In2SSe2 (P-6m2)

This crystal was modelled from Y2SSe2 (P-6m2; itself a randomly generated crystal) by replacing Y by In.

The geometry is from PBE (VASP, 450 eV cutoff) under symmetry constraints. Values from the machine-learned potential MACE-MPA-0 follow a separate relaxation.

Computing times, on virtual CPUs of a shared server
Method | k-points | One run
PBE (VASP) | 10×10×4 | 3 min on 1 CPU
MACE-MPA-0 | n/a | under 1 s on 1 CPU
One run is the wall time to compute the 5-atom cell from scratch, at fixed geometry with those k-points, plus any analysis of its bands, orbitals and charges, which differs between methods.

A machine-learned potential finds that this structure, once disturbed, distorts and gains at least 182 meV per atom. The density of states is a broadened average over interpolated bands, and can be 20% or more from the value at the Fermi level itself. The orbitals' densities at the program's own Fermi level add up to more than the PBE density of states. Two such values in three are over 10% too low, and some by half. The formation energy's elemental references include the S8 molecule.

data_In2SSe2
_symmetry_space_group_name_H-M 'P-6m2'
_symmetry_Int_Tables_number 187
_cell_length_a 4.254
_cell_length_b 4.254
_cell_length_c 8.82
_cell_angle_alpha 90
_cell_angle_beta 90
_cell_angle_gamma 120
loop_
_atom_site_label
_atom_site_fract_x
_atom_site_fract_y
_atom_site_fract_z
S1 0 0 0.5
Se1 0.6667 0.3333 0.1815
In1 0.6667 0.3333 0.5
In2 0.3333 0.6667 0

At 0 K, MACE-MPA-0 finds it unstable against strain.

Formation energy (eV/atom): PBE gives −0.307, MACE-MPA-0 gives −0.318
Volume per atom (Å³): PBE gives 27.65, MACE-MPA-0 gives 27.10
Density of states at E_F (states/eV per atom): PBE gives 0.09

It has no band gap in PBE, and the states at the Fermi level are mainly Se p and S p.